Relaxed structures: C2/c CaAl4O7(110) on Fd-3m Ge(111)

2 cells of CaAl4O7(110) on 6 of Ge(111), with [1-10] along [10-1]; the film is strained by +4.2% and −3.2% in the plane and −0.7% along its normal. The learned potential PET-MAD placed the film on the substrate, for up to three pairs of terminations. DFT then relaxed up to 6 Å on each side of the interface, with the rest of the substrate held and the rest of the film rigid, and the same atoms of each slab alone.

The strained slab of C2/c CaAl4O7(110) alone (48 Al, 12 Ca and 84 O atoms), relaxed in r2SCAN+rVV10:
144
Lattice="-8.0016 0 0 2.0004 -10.3944 0 0 0 34.56" pbc="T T F"
O -4.192 -6.691 6.964
O -5.193 -1.494 6.964
Al -3.326 -8.008 7.495
Al -4.326 -2.811 7.495
O -0.365 -5.317 7.613
O -1.365 -0.12 7.613
O -4.248 -9.374 7.833
O -5.248 -4.177 7.834
Ca 1.526 -8.632 8
Ca 0.525 -3.434 8
O -1.856 -7.746 8.35
Al -4.61 -5.711 8.344
Al -5.611 -0.514 8.344
O -2.856 -2.549 8.35
Al -1.341 -6.022 8.785
Al -2.342 -0.825 8.785
O -2.986 -5.277 9.109
O -3.987 -0.08 9.109
O -5.739 -6.696 9.248
O -6.739 -1.498 9.248
Al -1.558 -8.84 9.75
Al -2.559 -3.643 9.75
O 0.173 -8.808 9.966
O -0.827 -3.611 9.966
O -0.617 -6.3 10.38
O -1.617 -1.104 10.38
Al 1.14 -6.382 10.54
Al 0.14 -1.185 10.54
O -2.68 -8.515 11.02
O -3.68 -3.318 11.02
O -5.429 -9.907 11.088
O -6.429 -4.71 11.088
Al 1.02 -9.114 11.466
Al 0.02 -3.917 11.466
Al -3.871 -9.452 11.89
O -6.519 -7.441 11.94
Al -4.871 -4.255 11.89
O -7.519 -2.244 11.94
Ca -2.072 -6.617 12.313
Ca -3.073 -1.42 12.313
O -4.243 -5.767 12.482
O -5.244 -0.57 12.482
O 0.137 -9.857 12.74
O -0.863 -4.66 12.74
Al -5.253 -7.047 13.143
Al -6.253 -1.849 13.143
O -4.296 -8.487 13.29
O -5.297 -3.29 13.29
O -1.375 -7.851 14.135
O -2.375 -2.653 14.135
Al -0.419 -9.291 14.279
Al -1.419 -4.094 14.279
O -5.809 -6.48 14.683
O -6.809 -1.283 14.683
O -2.427 -5.373 14.945
O -3.427 -0.175 14.945
Ca -3.6 -9.72 15.11
Ca -4.6 -4.523 15.11
O 0.852 -8.889 15.485
Al -1.815 -6.897 15.533
O -0.148 -3.692 15.485
Al -2.815 -1.7 15.533
Al 1.329 -7.223 15.977
Al 0.329 -2.026 15.977
O -0.243 -6.444 16.317
O -1.243 -1.247 16.317
O -3.009 -7.849 16.383
O -4.009 -2.652 16.383
Al 1.172 -9.978 16.856
Al 0.172 -4.781 16.856
O -5.081 -10.035 17.065
O -6.081 -4.838 17.065
O -5.836 -7.497 17.497
O -6.837 -2.299 17.497
Al -4.088 -7.562 17.705
Al -5.088 -2.365 17.705
O 0.094 -9.689 18.178
O -3.671 -5.898 18.244
O -0.906 -4.491 18.178
O -4.672 -0.701 18.244
Al -4.243 -10.318 18.583
Al -5.243 -5.121 18.583
Al -2.1 -5.445 19.029
Al -3.1 -0.248 19.029
O -3.768 -8.65 19.076
O -4.768 -3.453 19.076
Ca 0.684 -7.82 19.45
Ca -0.316 -2.623 19.45
O -1.487 -6.969 19.619
O -2.487 -1.772 19.619
O -6.109 -5.862 19.877
O -7.109 -0.665 19.877
Al -2.497 -8.249 20.281
Al -3.497 -3.052 20.281
O -1.54 -9.69 20.427
O -2.54 -4.493 20.427
O 1.381 -9.053 21.272
O 0.381 -3.856 21.272
Al -6.664 -5.296 21.417
Al -7.664 -0.099 21.417
O -3.053 -7.683 21.82
O -4.053 -2.485 21.82
O 0.33 -6.575 22.082
O -0.671 -1.378 22.082
Ca -1.843 -5.725 22.247
Ca -2.843 -0.528 22.247
O -4.396 -10.096 22.618
O -5.396 -4.899 22.618
Al 0.958 -8.088 22.673
Al -0.043 -2.891 22.673
Al -3.93 -8.425 23.097
Al -4.93 -3.228 23.097
O -0.234 -9.024 23.542
O -5.485 -7.634 23.471
O -1.234 -3.826 23.542
O -6.485 -2.437 23.471
Al -5.055 -5.962 24.017
Al -6.056 -0.765 24.017
O -3.298 -6.045 24.178
O -4.298 -0.848 24.178
O -3.082 -8.733 24.598
O -4.083 -3.536 24.598
Al -1.351 -8.702 24.814
Al -2.351 -3.505 24.814
O -6.182 -5.653 25.304
O -7.182 -0.455 25.304
O -0.929 -7.069 25.459
O -1.929 -1.872 25.459
Al -2.575 -6.329 25.777
Al -3.575 -1.132 25.777
O -1.058 -9.8 26.215
Al 0.698 -6.635 26.213
O -2.059 -4.603 26.215
Al -0.302 -1.438 26.213
Ca -4.444 -8.929 26.57
Ca -5.444 -3.732 26.57
O 1.33 -8.169 26.727
O 0.33 -2.972 26.727
O -3.567 -7.022 26.946
O -4.567 -1.825 26.946
Al 0.409 -9.536 27.076
Al -0.591 -4.338 27.076
O 0.302 -5.647 27.594
O -0.699 -0.45 27.594
